Relaxed point defects in Ag2GeTe2Se (Cmc21)

Each is one defect in a periodic cell, named by the atoms that it adds and removes. Nearby atoms may have rearranged, and its site needn't be the most stable one. Unless it was free, the lattice is the bulk crystal's, which may come from another functional.

One interstitial H atom (Ag16Ge8HSe8Te16, charge +1), loosely relaxed in r2SCAN+rVV10:
49
Lattice="0 -7.4781 7.0229 0 -7.4781 -7.0229 13.1631 0 0" pbc="T T T"
Se 6.553 -6.302 -4.589
Se 0.011 -10.057 -4.539
Te 4.453 -9.762 -4.306
Te 8.727 -9.688 -4.333
Te 2.112 -6 -4.341
Te 10.997 -6.002 -4.245
Ge 6.565 -8.522 -3.607
Ge 13.153 -4.79 -3.633
Ag 2.013 -8.624 -3.524
Ag 11.212 -8.635 -3.509
Ag 4.568 -4.904 -3.544
Ag 8.524 -4.901 -3.533
Se 6.637 -8.603 -1.082
Se 13.111 -4.858 -1.077
Se 0.054 -12.315 -1.04
Te 8.681 -12.682 -0.92
Te 4.451 -12.56 -0.792
Te 2.143 -8.857 -0.805
Te 11.041 -8.889 -0.793
Te 4.438 -5.186 -0.823
Te 8.721 -5.193 -0.825
Te 2.197 -1.445 -0.826
Te 11.317 -1.181 -0.841
H 10.024 -2.05 -0.188
Ge 6.55 -13.813 -0.094
Ge 0.023 -10.07 -0.093
Ag 8.623 -10.09 -0.066
Ge 6.568 -6.381 -0.11
Ag 2.061 -13.771 -0.039
Ag 4.621 -9.922 -0.029
Ag 11.175 -6.285 0.049
Ag 1.946 -6.225 -0.004
Ge 0.145 -2.705 -0.015
Ag 4.648 -2.586 0.006
Ag 11.137 -13.474 0.067
Ag 8.059 -2.752 0.131
Se 13.134 -10.032 2.439
Se 6.555 -6.319 2.411
Te 4.429 -9.761 2.694
Te 8.66 -9.773 2.661
Te 2.13 -6.011 2.713
Te 11.017 -5.999 2.759
Ag 11.05 -8.668 3.428
Ge 6.545 -8.543 3.388
Ag 8.532 -4.86 3.379
Ag 1.98 -8.654 3.476
Ag 4.592 -4.917 3.501
Ge 0.004 -4.819 3.457
Se 6.508 -8.543 5.91

One interstitial H atom (Ag16Ge8HSe8Te16, charge -1), loosely relaxed in r2SCAN+rVV10:
49
Lattice="0 -7.4781 7.0229 0 -7.4781 -7.0229 13.1631 0 0" pbc="T T T"
H 13.155 -7.716 -5.708
Se 6.568 -6.378 -4.556
Te 2.17 -6.093 -4.469
Te 10.992 -6.149 -4.419
Se 0.021 -10.07 -4.269
Te 4.457 -9.849 -4.284
Te 8.714 -9.85 -4.338
Ge 6.591 -8.635 -3.618
Ge 13.156 -5.048 -3.581
Ag 8.607 -5.028 -3.487
Ag 11.096 -8.689 -3.394
Ag 2.088 -8.615 -3.419
Ag 4.541 -5.044 -3.423
Se 0.023 -4.589 -1.285
Se 13.142 -12.465 -1.065
Se 6.577 -8.626 -1.077
Se 6.588 -1.16 -1.042
Te 4.526 -12.571 -0.863
Te 2.169 -1.514 -0.886
Te 11.012 -1.507 -0.889
Te 8.627 -12.56 -0.84
Te 8.803 -5.303 -0.77
Te 2.126 -8.958 -0.707
Te 11.03 -8.909 -0.673
Te 4.358 -5.278 -0.704
Ag 2.162 -13.8 -0.21
Ag 10.972 -13.814 -0.168
Ag 1.575 -6.301 -0.151
Ge 6.573 -13.874 -0.083
Ge 13.149 -10.222 -0.091
Ge 6.582 -6.385 -0.137
Ag 11.591 -6.245 -0.139
Ag 4.616 -2.615 0.012
Ag 8.571 -2.646 -0.042
Ag 4.622 -9.992 0.072
Ag 8.547 -9.968 0.09
Ge 0.004 -1.56 0.466
Se 13.156 -10.276 2.391
Se 6.598 -6.434 2.417
Te 2.105 -6.096 2.575
Te 11.066 -6.07 2.589
Te 4.436 -9.869 2.8
Te 8.743 -9.834 2.812
Ag 1.888 -8.716 3.409
Ag 11.302 -8.686 3.408
Ge 6.579 -8.643 3.44
Ag 4.576 -5.048 3.405
Ag 8.608 -5.036 3.44
Ge 0.01 -4.903 3.438

One interstitial H atom (Ag16Ge8HSe8Te16, atomic moments summing to 0.7 μB), loosely relaxed in r2SCAN+rVV10:
49
Lattice="0 -7.4781 7.0229 0 -7.4781 -7.0229 13.1631 0 0" pbc="T T T"
Se 6.517 -6.286 -4.585
Te 2.153 -6.057 -4.439
Te 10.948 -6.045 -4.381
Te 4.44 -9.761 -4.318
Te 8.711 -9.697 -4.334
Se 0.004 -9.898 -4.212
Ge 13.144 -4.925 -3.726
Ge 6.551 -8.524 -3.63
Ag 8.53 -4.907 -3.56
Ag 4.512 -4.883 -3.503
Ag 2.109 -8.57 -3.358
Ag 11.09 -8.57 -3.359
Se 13.119 -4.914 -1.293
Se 6.567 -8.577 -1.1
Se 0.033 -12.333 -0.993
Te 4.438 -12.605 -0.85
Te 8.669 -12.596 -0.893
Te 8.749 -5.246 -0.852
Te 2.145 -1.517 -0.921
Te 11.439 -1.315 -0.881
Te 4.445 -5.085 -0.773
Te 2.167 -8.874 -0.653
Te 10.991 -8.872 -0.659
H 10.054 -2.145 -0.297
Ag 2.059 -13.874 -0.124
Ge 6.56 -13.784 -0.098
Ag 11.084 -13.645 -0.066
Ge 13.16 -10.081 -0.057
Ge 6.558 -6.354 -0.124
Ag 1.924 -6.178 -0.095
Ag 4.652 -10.022 0.014
Ag 8.516 -10.013 -0.009
Ag 11.283 -6.223 0.041
Ag 4.614 -2.419 -0.025
Ag 8.089 -2.802 0.118
Ge 0.198 -2.884 0.153
Se 13.147 -10.113 2.433
Se 6.574 -6.311 2.411
Te 2.076 -5.917 2.647
Te 4.427 -9.729 2.718
Te 8.692 -9.75 2.71
Te 11.064 -5.935 2.749
Ag 1.946 -8.564 3.389
Ag 11.118 -8.625 3.379
Ge 6.561 -8.531 3.4
Ag 4.567 -4.933 3.446
Ag 8.564 -4.88 3.4
Ge 0.004 -4.689 3.541
Se 6.599 -8.519 5.927

One interstitial S atom (Ag16Ge8SSe8Te16, charge -2), loosely relaxed in r2SCAN+rVV10:
49
Lattice="0 -7.4781 7.0229 0 -7.4781 -7.0229 13.1631 0 0" pbc="T T T"
S 4.761 -8.429 -4.57
Se 6.849 -5.949 -4.563
Te 8.632 -9.733 -4.313
Ag 4.359 -4.913 -4.277
Te 10.94 -5.916 -4.126
Te 2.019 -6.312 -3.767
Ge 6.721 -8.191 -3.602
Ag 11.058 -8.59 -3.502
Ge 13.136 -4.769 -3.511
Ag 1.704 -9.263 -3.442
Ag 8.67 -4.596 -3.175
Te 4.61 -5.457 -1.364
Se 6.822 -8.554 -1.08
Se 13.114 -4.606 -1.058
Se 6.338 -1.108 -1.007
Te 10.841 -1.145 -0.965
Te 8.809 -12.64 -0.949
Te 4.617 -12.536 -0.771
Te 11.22 -8.997 -0.758
Te 2.142 -8.857 -0.766
Te 2.099 -1.159 -0.738
Te 8.791 -5.067 -0.529
Se 0.309 -12.517 -0.424
Ag 2.11 -6.084 -0.279
Ag 4.688 -9.817 -0.183
Ge 12.991 -2.287 -0.235
Ge 6.733 -13.824 -0.064
Ag 11.283 -6.332 -0.058
Ag 3.607 -3.35 -0.075
Ag 8.737 -10.071 -0.038
Ge 6.623 -6.347 -0.021
Ag 8.473 -2.324 -0.041
Ge 0.159 -10.243 0.129
Ag 11.196 -13.626 0.177
Ag 2.521 -13.638 0.599
Se 12.827 -2.474 2.127
Te 1.74 -5.917 2.451
Se 0.254 -9.998 2.613
Te 4.512 -9.667 2.603
Se 6.532 -6.358 2.552
Te 8.818 -9.643 2.655
Te 11.09 -5.916 2.664
Te 3.885 -3.29 2.658
Ag 8.619 -4.977 3.348
Ag 11.365 -8.519 3.371
Ge 6.673 -8.58 3.512
Ag 2.277 -8.326 3.598
Ag 4.165 -5.983 3.705
Ge 13.036 -4.422 3.766

One interstitial S atom (Ag16Ge8SSe8Te16), loosely relaxed in r2SCAN+rVV10:
49
Lattice="0 -7.4781 7.0229 0 -7.4781 -7.0229 13.1631 0 0" pbc="T T T"
Te 2.154 -6.114 -4.874
Se 6.571 -6.305 -4.508
Se 13.031 -9.895 -4.368
Te 4.446 -9.751 -4.384
Te 8.675 -9.772 -4.254
Te 10.981 -5.914 -4.297
Ge 0.104 -4.919 -3.882
Ag 2.042 -8.526 -3.624
Ge 6.546 -8.545 -3.586
Ag 11.014 -8.485 -3.454
Ag 4.383 -5.188 -3.473
Ag 8.517 -4.811 -3.512
Se 1.102 -5.256 -1.759
Se 13.075 -12.332 -1.082
Se 6.551 -8.599 -1.06
Te 1.947 -1.644 -1.09
Se 6.512 -1.136 -1.003
Te 2.175 -9.114 -0.939
Te 4.494 -12.587 -0.763
Te 8.661 -12.648 -0.758
Te 11.005 -8.86 -0.752
Te 8.68 -5.108 -0.814
Te 4.373 -5.241 -0.711
Te 10.955 -1.4 -0.727
Ag 2.039 -13.943 -0.627
Ge 13.131 -10.107 -0.106
Ge 6.576 -6.356 -0.116
S 12.896 -4.781 -0.095
Ag 4.403 -2.505 -0.109
Ge 6.559 -13.864 -0.019
Ag 11.122 -13.713 0.003
Ag 8.549 -10.011 -0.037
Ag 8.512 -2.498 0.055
Ag 4.641 -9.982 0.175
Ag 10.916 -6.336 0.229
Ge 13.048 -2.525 0.188
Ag 2.501 -6.943 0.583
Se 0.091 -10.07 2.375
Se 6.541 -6.409 2.411
Te 8.727 -9.7 2.681
Te 4.46 -9.913 2.894
Te 2.21 -5.653 2.941
Te 10.907 -6.13 2.961
Ag 2.132 -8.391 3.101
Ge 13.016 -4.76 3.417
Ge 6.576 -8.593 3.484
Ag 11.265 -8.836 3.572
Ag 8.417 -4.911 3.551
Ag 5.018 -4.725 3.647

One interstitial S atom (Ag16Ge8SSe8Te16, charge -1, atomic moments summing to 0.7 μB), loosely relaxed in r2SCAN+rVV10:
49
Lattice="0 -7.4781 7.0229 0 -7.4781 -7.0229 13.1631 0 0" pbc="T T T"
S 5.249 -8.283 -5.841
Te 8.587 -9.663 -4.484
Te 2.27 -5.995 -4.378
Se 6.865 -5.925 -4.359
Te 11.107 -6.071 -4.241
Ge 6.476 -8.272 -3.891
Ag 11.062 -8.757 -3.568
Ge 0.098 -4.893 -3.578
Ag 1.806 -8.547 -3.53
Ag 4.68 -4.724 -3.508
Te 4.344 -9.841 -3.311
Ag 8.874 -4.703 -3.262
Se 6.779 -8.452 -1.087
Se 0.056 -12.374 -0.991
Se 13.126 -4.914 -1.045
Te 4.481 -12.693 -0.919
Te 8.623 -12.865 -0.816
Te 10.97 -9.004 -0.823
Te 1.98 -8.867 -0.762
Te 4.496 -5.155 -0.776
Te 11.06 -1.345 -0.793
Te 8.812 -5.022 -0.58
Te 2.265 -1.655 -0.629
Ag 4.654 -9.953 -0.428
Ag 8.511 -10.222 -0.184
Ag 8.432 -2.275 -0.238
Ag 2.096 -13.885 -0.114
Ge 6.683 -6.332 -0.052
Ge 13.138 -2.653 -0.114
Ge 6.446 -14.072 0.047
Ge 13.095 -10.151 0.014
Ag 11.171 -6.413 0.044
Ag 2.01 -6.238 0.025
Ag 11.154 -13.641 0.051
Ag 4.364 -3.167 1.014
Te 4.531 -9.731 2.338
Se 6.673 -6.307 2.41
Se 13.122 -2.631 2.438
Se 0.072 -10.1 2.546
Te 8.884 -9.752 2.501
Te 2.035 -6.231 2.776
Te 11.007 -5.977 2.774
Ge 6.708 -8.623 3.188
Ag 4.515 -5.071 3.257
Ag 11.242 -8.617 3.498
Ge 0.001 -4.84 3.479
Ag 8.563 -4.743 3.544
Ag 2.217 -8.892 3.662
Se 6.385 -8.698 5.518

One interstitial F atom (Ag16FGe8Se8Te16, charge -1), loosely relaxed in r2SCAN+rVV10:
49
Lattice="0 -7.4781 7.0229 0 -7.4781 -7.0229 13.1631 0 0" pbc="T T T"
Se 13.141 -10.088 -4.556
Te 4.455 -9.819 -4.355
Te 8.67 -9.739 -4.43
Se 6.552 -6.321 -4.324
Te 11.015 -6.067 -4.276
Te 2.132 -6.032 -4.315
Ag 2.022 -8.686 -3.576
Ge 13.149 -4.857 -3.596
Ag 11.12 -8.725 -3.495
Ge 6.553 -8.606 -3.549
Ag 8.62 -4.806 -3.478
Ag 4.533 -4.828 -3.425
Se 13.139 -4.91 -1.052
Se 13.149 -12.352 -1.03
Se 6.541 -8.724 -1.028
Te 4.315 -12.758 -0.883
Te 8.795 -12.801 -0.94
Te 2.07 -8.895 -0.824
Te 11.034 -8.867 -0.76
Te 8.684 -5.25 -0.771
Te 4.455 -5.179 -0.706
Te 2.174 -1.584 -0.747
Te 10.951 -1.539 -0.71
Ag 8.671 -10.147 -0.122
Ge 13.136 -10.117 -0.051
Ge 6.557 -6.485 -0.061
Ge 13.137 -2.678 -0.083
Ag 8.263 -2.598 -0.148
Ag 4.876 -2.515 -0.067
Ag 1.9 -13.905 -0.003
Ag 11.224 -13.854 0.035
Ag 4.434 -10.115 -0.043
Ag 1.993 -6.28 0.004
Ag 11.166 -6.25 0.079
Ge 6.562 -13.207 0.254
F 6.587 -11.556 1.063
Se 6.59 -6.456 2.435
Se 13.153 -10.078 2.491
Te 8.75 -9.72 2.634
Te 4.391 -9.74 2.699
Te 2.111 -6.03 2.737
Te 11.011 -6.051 2.804
Ag 4.67 -4.979 3.435
Ag 8.482 -4.877 3.389
Ge 6.577 -8.686 3.516
Ge 13.146 -4.826 3.453
Ag 1.99 -8.653 3.581
Ag 11.15 -8.696 3.605
Se 6.582 -8.405 5.887

One interstitial F atom (Ag16FGe8Se8Te16, charge +1), loosely relaxed in r2SCAN+rVV10:
49
Lattice="0 -7.4781 7.0229 0 -7.4781 -7.0229 13.1631 0 0" pbc="T T T"
Te 11.04 -5.937 -4.631
Te 4.554 -9.752 -4.473
Se 6.68 -6.29 -4.511
Te 2.124 -6.136 -4.47
Se 13.056 -9.811 -4.438
Te 8.669 -9.9 -4.231
Ag 8.734 -4.565 -3.893
Ag 2.172 -8.688 -3.559
Ge 6.606 -8.521 -3.551
Ag 10.837 -8.416 -3.581
Ag 4.512 -5.066 -3.444
Ge 13.157 -5.215 -3.326
Te 11.217 -2.049 -1.17
Se 12.757 -12.265 -1.115
Te 8.226 -4.739 -1.099
Se 6.905 -8.504 -1.043
Te 2.184 -1.128 -1.008
Se 6.545 -1.146 -1.01
Te 2.46 -9.326 -0.937
Te 11.38 -8.494 -0.859
Te 8.699 -12.851 -0.778
Se 12.78 -6.362 -0.828
Te 4.132 -5.346 -0.723
Te 4.423 -12.526 -0.635
Ag 4.376 -2.635 -0.252
Ag 10.988 -14.458 -0.19
Ag 1.743 -13.49 -0.151
Ge 0.192 -10.152 -0.083
Ge 6.433 -6.284 -0.111
F 0.761 -4.065 -0.101
Ge 6.487 -13.91 -0.015
Ag 10.538 -5.288 0.09
Ge 0.258 -2.362 0.144
Ag 8.724 -2.196 0.094
Ag 5.089 -9.953 0.156
Ag 2.026 -6.979 0.425
Ag 8.063 -10.561 0.552
Se 0.38 -10.308 2.332
Se 6.405 -6.319 2.435
Te 11.001 -6.023 2.708
Te 4.456 -9.842 2.823
Te 8.92 -9.296 2.792
Te 2.191 -5.622 2.771
Ag 2.012 -8.348 3.146
Ag 12.048 -8.468 3.325
Ge 13.058 -4.647 3.397
Ge 6.564 -8.528 3.464
Ag 8.454 -5.09 3.526
Ag 4.753 -4.731 3.734

One interstitial F atom (Ag16FGe8Se8Te16, atomic moments summing to 0.7 μB), loosely relaxed in r2SCAN+rVV10:
49
Lattice="0 -7.4781 7.0229 0 -7.4781 -7.0229 13.1631 0 0" pbc="T T T"
F 4.68 -7.41 -6.087
Se 0.01 -10.058 -4.561
Se 6.831 -6.286 -4.455
Te 2.234 -5.978 -4.392
Te 4.488 -9.82 -4.321
Te 8.686 -9.796 -4.257
Te 11.099 -6.064 -4.242
Ag 2.085 -8.602 -3.628
Ge 0.082 -4.843 -3.601
Ag 11.158 -8.721 -3.474
Ge 6.584 -8.512 -3.539
Ag 4.767 -4.974 -3.504
Ag 8.77 -4.759 -3.399
Se 13.111 -4.864 -1.069
Se 6.488 -1.212 -1.081
Se 12.981 -12.368 -1.045
Se 6.638 -8.653 -1.017
Te 4.297 -12.44 -0.909
Te 2.074 -9.003 -0.899
Te 4.365 -5.35 -0.809
Te 10.98 -1.439 -0.794
Te 8.449 -12.907 -0.713
Te 10.981 -8.912 -0.737
Te 8.671 -5.161 -0.699
Te 2.118 -1.434 -0.72
Ag 1.906 -13.688 -0.11
Ag 8.609 -10.273 -0.119
Ge 13.11 -10.146 -0.066
Ag 1.831 -6.416 -0.057
Ag 4.549 -2.747 -0.054
Ge 13.115 -2.631 -0.08
Ge 6.549 -6.426 -0.038
Ag 8.507 -2.498 0.036
Ge 6.107 -13.999 0.106
Ag 10.982 -13.772 0.063
Ag 4.586 -9.887 0.067
Ag 11.14 -6.282 0.058
Se 0.056 -10.075 2.468
Se 6.609 -6.368 2.489
Te 8.716 -9.72 2.606
Te 2.102 -6.013 2.641
Te 4.436 -9.809 2.772
Te 11.014 -6.037 2.783
Ag 4.596 -4.97 3.427
Ge 13.145 -4.811 3.444
Ag 11.199 -8.709 3.497
Ge 6.582 -8.604 3.472
Ag 2.026 -8.589 3.585
Ag 8.577 -4.908 3.643

One interstitial O atom (Ag16Ge8OSe8Te16, charge -2), loosely relaxed in r2SCAN+rVV10:
49
Lattice="0 -7.4781 7.0229 0 -7.4781 -7.0229 13.1631 0 0" pbc="T T T"
O 5.796 -8.155 -5.92
Se 13.094 -10.041 -4.556
Te 8.591 -9.632 -4.466
Te 2.205 -5.979 -4.284
Te 11.079 -6.045 -4.262
Se 6.718 -5.926 -4.322
Ge 6.368 -8.315 -4.15
Te 4.379 -9.948 -3.753
Ag 1.949 -8.599 -3.59
Ag 11.04 -8.701 -3.498
Ge 0.043 -4.847 -3.539
Ag 4.588 -4.727 -3.365
Ag 8.808 -4.728 -3.283
Se 6.67 -8.518 -1.158
Se 13.152 -12.367 -0.988
Se 0.012 -4.928 -1.009
Te 8.554 -12.952 -0.8
Te 2.108 -9.045 -0.844
Te 10.935 -9.024 -0.774
Te 2.157 -1.508 -0.803
Te 11.052 -1.409 -0.785
Te 4.438 -12.739 -0.711
Te 8.8 -5.187 -0.604
Te 4.536 -5.071 -0.649
Ag 8.381 -10.29 -0.173
Ag 4.787 -10.037 -0.174
Ag 2.138 -6.4 -0.156
Ag 8.502 -2.48 -0.209
Ge 13.155 -2.659 -0.078
Ag 1.988 -13.831 0.009
Ag 11.097 -13.694 0.027
Ge 13.115 -10.121 -0.032
Ge 6.636 -6.445 -0.043
Ag 11.221 -6.427 0.101
Ge 6.395 -14.144 0.188
Ag 4.409 -2.578 0.489
Se 6.705 -6.381 2.448
Se 0.068 -10.072 2.508
Te 8.837 -9.773 2.507
Te 4.453 -9.716 2.526
Te 2.115 -5.95 2.604
Te 11.016 -5.963 2.822
Ge 6.671 -8.668 3.299
Ag 11.22 -8.634 3.505
Ag 2.094 -8.545 3.503
Ge 0.012 -4.786 3.483
Ag 4.657 -5.266 3.584
Ag 8.536 -4.707 3.557
Se 6.494 -8.76 5.623

One interstitial O atom (Ag16Ge8OSe8Te16), loosely relaxed in r2SCAN+rVV10:
49
Lattice="0 -7.4781 7.0229 0 -7.4781 -7.0229 13.1631 0 0" pbc="T T T"
Te 4.527 -8.93 -4.688
Se -0.001 -10.071 -4.501
Se 7.152 -6.268 -4.35
Te 8.724 -9.971 -4.28
Te 2.226 -6.12 -4.299
Te 11.103 -5.935 -4.166
Ag 4.829 -5.012 -3.824
Ag 11.087 -8.637 -3.606
Ge 0.152 -4.813 -3.554
Ge 6.779 -8.518 -3.486
Ag 1.997 -8.799 -3.326
Ag 8.889 -4.435 -3.271
Ag 3.809 -11.031 -3.133
Te 4.156 -13.172 -1.54
Se 12.93 -12.344 -0.961
Se 6.586 -8.741 -0.997
Te 4.543 -5.335 -1.031
Se 0.132 -4.931 -0.992
Te 8.862 -12.699 -0.807
Te 11.05 -8.828 -0.815
Te 10.942 -1.688 -0.707
Te 2.062 -1.347 -0.704
Te 2.158 -8.97 -0.611
Te 8.723 -5.212 -0.644
Ag 4.54 -10.48 -0.329
Ag 1.906 -13.507 0.011
Ag 8.689 -10.066 -0.015
Ge 13.101 -10.111 0.007
Ge 6.591 -6.483 0.008
Ag 4.347 -2.865 -0.031
Ge 0.016 -2.708 -0.03
Ag 8.237 -2.552 0.033
O 5.385 -12.885 0.123
Ag 2.188 -6.266 0.089
Ag 11.257 -6.248 0.067
Ag 11.113 -14.085 0.194
Ge 6.86 -13.891 0.212
Se 0.104 -10.03 2.538
Te 4.559 -9.847 2.537
Se 6.224 -6.302 2.471
Te 8.802 -9.452 2.673
Te 11.024 -6.026 2.776
Te 2.214 -5.908 2.888
Ag 2.241 -8.707 3.548
Ge 6.556 -8.502 3.452
Ag 8.34 -5.162 3.519
Ge 13.123 -4.809 3.54
Ag 11.349 -8.595 3.683
Se 6.382 -8.518 6.003

One interstitial O atom (Ag16Ge8OSe8Te16, charge -1, atomic moments summing to 0.7 μB), loosely relaxed in r2SCAN+rVV10:
49
Lattice="0 -7.4781 7.0229 0 -7.4781 -7.0229 13.1631 0 0" pbc="T T T"
Te 4.475 -9.096 -4.558
Te 2.2 -5.924 -4.426
Se 7.022 -6.294 -4.339
Te 11.201 -5.867 -4.263
Te 8.77 -9.911 -4.12
Ag 4.76 -5.093 -3.668
Ag 1.777 -8.524 -3.607
Ag 11.169 -8.526 -3.518
Ge 0.172 -4.644 -3.475
Ge 6.72 -8.55 -3.428
Ag 8.88 -4.56 -3.422
Se 12.84 -12.43 -1.217
Te 2.063 -9.336 -0.992
Se 0.215 -4.992 -0.999
Se 6.682 -8.678 -0.907
Te 4.536 -5.307 -0.895
Se 6.477 -1.116 -0.931
Te 8.857 -12.797 -0.768
Te 11.141 -8.874 -0.776
Te 8.738 -5.094 -0.73
Te 10.941 -1.698 -0.734
Te 2.035 -1.282 -0.448
Ag 2.264 -6.744 -0.181
Ag 1.857 -13.297 -0.112
Ag 8.802 -10.15 -0.108
Ag 11.223 -6.238 -0.076
Ag 4.4 -2.724 -0.094
O 5.323 -12.963 0.036
Ge 6.673 -6.406 0.033
Ge 13.157 -2.76 -0.018
Ag 11.257 -14.1 0.124
Ge 6.807 -13.925 0.222
Ge 13.089 -10.332 0.187
Ag 4.457 -9.459 0.213
Ag 8.389 -2.504 0.205
Se 6.255 -6.29 2.501
Se 13.051 -2.692 2.479
Te 8.741 -9.525 2.602
Te 10.904 -6.124 2.635
Te 2.117 -5.962 2.552
Te 4.523 -9.852 2.884
Se 0.287 -9.847 2.863
Ge 13.037 -4.966 3.384
Ge 6.6 -8.484 3.53
Ag 8.384 -5.143 3.545
Ag 11.249 -8.672 3.616
Ag 3.832 -3.936 3.598
Ag 2.402 -8.348 3.875
Te 4.143 -5.865 5.445

One interstitial B atom (Ag16BGe8Se8Te16, charge +1), loosely relaxed in r2SCAN+rVV10:
49
Lattice="0 -7.4781 7.0229 0 -7.4781 -7.0229 13.1631 0 0" pbc="T T T"
Te 2.118 -6.226 -4.589
Se 12.619 -10.083 -4.52
Se 6.94 -6.27 -4.452
Te 8.041 -10.225 -4.356
Te 11.068 -5.788 -4.373
Te 4.348 -10.038 -3.927
Ag 4.601 -5.118 -3.86
Ge 0.172 -4.836 -3.612
Ag 1.298 -8.585 -3.47
Ge 6.425 -8.377 -3.412
Ag 11.445 -7.981 -2.839
Se 0.248 -12.434 -1.051
Te 4.33 -5.088 -1.1
Te 8.832 -5.056 -1.125
Se 12.996 -4.879 -1.084
Se 6.825 -8.403 -0.978
Te 8.692 -12.804 -0.899
Te 2.177 -8.89 -0.9
Te 2.285 -1.785 -0.919
Te 11.213 -1.27 -0.811
Te 10.908 -9.364 -0.588
Se 6.687 -1.381 -0.63
Te 4.668 -12.525 -0.461
Ag 2.383 -14.077 -0.401
Ge 6.58 -6.022 -0.34
Ag 11.016 -6.583 -0.189
Ag 1.926 -6.265 -0.163
Ag 11.238 -13.572 -0.072
Ge 0.126 -10.204 -0.04
Ge 0.036 -2.669 0.009
Ge 6.668 -14.048 0.12
Ag 4.754 -9.624 0.095
Ag 9.069 -2.633 0.076
Ag 4.67 -2.798 0.41
Ag 8.219 -10.61 0.632
Se 6.314 -5.645 2.078
B 6.08 -3.642 2.152
Se 0.231 -10.062 2.483
Te 2.23 -5.562 2.498
Te 8.419 -8.809 2.644
Te 11.243 -6.341 2.613
Te 4.469 -9.85 2.826
Ag 8.709 -5.62 3.34
Ag 9.191 -11.34 3.354
Ag 2.275 -8.248 3.363
Ag 11.131 -9.066 3.474
Ge 13.119 -4.789 3.47
Ge 6.123 -8.179 4.011
Ag 4.275 -6.306 4.189

One interstitial B atom (Ag16BGe8Se8Te16, charge -1), loosely relaxed in r2SCAN+rVV10:
49
Lattice="0 -7.4781 7.0229 0 -7.4781 -7.0229 13.1631 0 0" pbc="T T T"
Se 6.393 -6.164 -5.249
Te 2.695 -6.262 -4.916
B 4.685 -7.051 -4.741
Te 8.786 -9.745 -4.313
Te 10.812 -5.996 -4.203
Te 4.832 -9.052 -3.824
Ge 0.037 -5.067 -3.65
Ag 1.668 -8.404 -3.563
Ag 11.233 -8.658 -3.549
Ag 4.675 -5.011 -3.257
Ge 7.276 -8.017 -3.067
Ag 8.254 -5.51 -3.116
Te 4.433 -12.257 -1.513
Se 13.103 -12.372 -0.971
Se 13.115 -4.852 -1.029
Te 8.767 -12.595 -0.921
Te 2.093 -8.941 -0.919
Te 11.017 -8.947 -0.788
Te 11.046 -1.441 -0.81
Ag 2.241 -13.759 -0.727
Te 2.199 -1.59 -0.653
Ge 6.439 -13.585 -0.629
Se 6.802 -8.732 -0.614
Te 4.507 -5.23 -0.521
Te 8.687 -5.018 -0.438
Ag 1.862 -6.362 -0.055
Ge 13.152 -10.096 0.019
Ag 4.542 -10.01 0.041
Ag 11.172 -6.314 -0.03
Ge 13.117 -2.696 -0.005
Ag 8.391 -2.2 -0.019
Ag 11.099 -13.82 0.131
Ge 6.695 -6.495 0.187
Ag 8.814 -10.167 0.39
Ag 4.476 -2.707 0.659
Se 13.144 -10.124 2.475
Se 0.013 -2.713 2.52
Se 6.557 -6.475 2.632
Te 4.357 -9.944 2.749
Te 2 -6.153 2.697
Te 10.978 -6.179 2.723
Ag 4.403 -4.639 2.701
Te 8.605 -10.216 3.1
Ag 11.029 -8.833 3.435
Ag 8.599 -4.886 3.382
Ge 6.517 -8.764 3.482
Ge 13.059 -4.943 3.51
Ag 1.997 -8.772 3.626
Se 6.271 -8.51 5.913

One interstitial Ni atom (Ag16Ge8NiSe8Te16, charge +2), relaxed in r2SCAN+rVV10:
49
Lattice="0 -7.4781 7.0229 0 -7.4781 -7.0229 13.1631 0 0" pbc="T T T"
Ni 3.004 -8.149 -5.652
Se 6.8 -6.273 -4.637
Te 8.644 -9.86 -4.263
Te 4.418 -9.607 -4.28
Te 11.027 -6.063 -4.297
Te 2.491 -6.163 -4.242
Ge 0.1 -5.032 -3.675
Ge 6.647 -8.433 -3.568
Ag 4.967 -4.832 -3.472
Ag 1.691 -8.796 -3.403
Ag 11.024 -8.655 -3.439
Ag 8.661 -4.751 -3.428
Se 13.144 -4.902 -1.133
Se 0.012 -12.362 -0.996
Se 6.581 -8.468 -1.033
Te 4.509 -12.51 -0.858
Te 8.752 -12.583 -0.798
Te 2.157 -8.902 -0.76
Te 4.467 -5.101 -0.795
Te 2.024 -1.384 -0.794
Te 11.017 -1.422 -0.798
Te 11.04 -8.924 -0.712
Te 8.772 -5.055 -0.722
Ge 6.611 -13.779 -0.142
Ag 1.982 -6.246 -0.093
Ag 11.145 -13.756 0.007
Ag 2.081 -13.596 0.006
Ge 0.023 -10.122 -0.039
Ag 8.507 -9.957 -0.047
Ag 4.661 -9.925 0.035
Ge 6.631 -6.265 -0.029
Ag 11.192 -6.285 0.047
Ge 13.06 -2.731 -0.047
Ag 4.452 -2.518 0.027
Ag 8.532 -2.402 0.035
Se 0.17 -10.224 2.474
Se 6.526 -6.274 2.494
Se 12.962 -2.67 2.491
Te 2.096 -5.981 2.639
Te 4.452 -9.752 2.75
Te 8.722 -9.65 2.666
Te 11.059 -6.229 2.792
Ag 4.48 -4.882 3.426
Ag 11.323 -8.886 3.517
Ag 2.053 -8.572 3.453
Ge 6.584 -8.513 3.461
Ag 8.639 -5.058 3.495
Ge 13.107 -4.886 3.481
Se 6.519 -8.553 5.983
